Tetragonal NiAl4Ga from first principles

This crystal was modelled from PtAl4Si (P4/mmm; itself a constructed crystal) by replacing Pt by Ni, then replacing Si by Ga.

The geometry is from r2SCAN (our DFT code, 500 eV cutoff) under symmetry constraints. Values from the hybrid HSE06 (our DFT code), PBEsol (our DFT code) and the machine-learned potential PET-OMat-S follow a separate relaxation.

Computing times, on virtual CPUs of a shared AMD EPYC server
Method | k-points | One run
r2SCAN (our DFT code) | 10×10×6 | 40 s on 1 CPU
PBEsol (our DFT code) | 10×10×6 | 25 s on 1 CPU
TM (VASP) | 10×10×6 | not given
LAK (VASP) | 10×10×6 | not given
HSE06 (our DFT code) | 8×8×5 | 46 s on 2 CPUs
PET-OMat-S | n/a | under 1 s on 1 CPU
PBEsol+DMFT (w2dynamics) | 10×10×8 | not given
One run is the wall time to compute the 6-atom cell from scratch, at fixed geometry with those k-points, plus any analysis of its bands, orbitals and charges, which differs between methods. DMFT's k-points and times are for primitive cells, which can have fewer atoms, and one run covers its bands and all the iterations of its loop.

The properties listed below are for a state with no moment on Ni. HSE06 tends to make a metal's bands too wide and its moments too large, so a GGA is often nearer to measurement. The density of states is a broadened average over interpolated bands, and can be 20% or more from the value at the Fermi level itself.

The crystal is tetragonal (P4/mmm). Its primitive cell in POSCAR format:
NiAl4Ga
1.0
4.0472 0 0
0 4.0472 0
0 0 6.0056
Al Ga Ni
4 1 1
Direct
0 0.5 0.2248
0 0.5 0.7752
0.5 0 0.2248
0.5 0 0.7752
0.5 0.5 0.5
0 0 0

At 0 K, r2SCAN finds no imaginary vibration at the zone centre.

Property | r2SCAN | HSE06 | PBEsol | PET-OMat-S
Formation energy (eV/atom) | −0.289 | −0.288 | −0.259 | −0.250
Volume per atom (Å³) | 16.40 | 16.50 | 16.37 | 16.82
Bulk modulus (GPa) | n/a | 94 | 95 | 86
Density of states at E_F (states/eV per atom) | 0.23 | 0.24 | 0.26 | n/a
Highest phonon at Γ (cm⁻¹) | 347 | n/a | 339 | 310

It has no band gap in r2SCAN. It has none in HSE06 either. Dynamical mean-field theory (PBEsol+DMFT in w2dynamics; U = 8.5 eV and J = 0.93 eV on Ni d) describes the paramagnet at 600 K. Such results depend on U and J. The paramagnet is a Fermi liquid. It has a mass enhancement of 1.0 and no large unscreened d moment.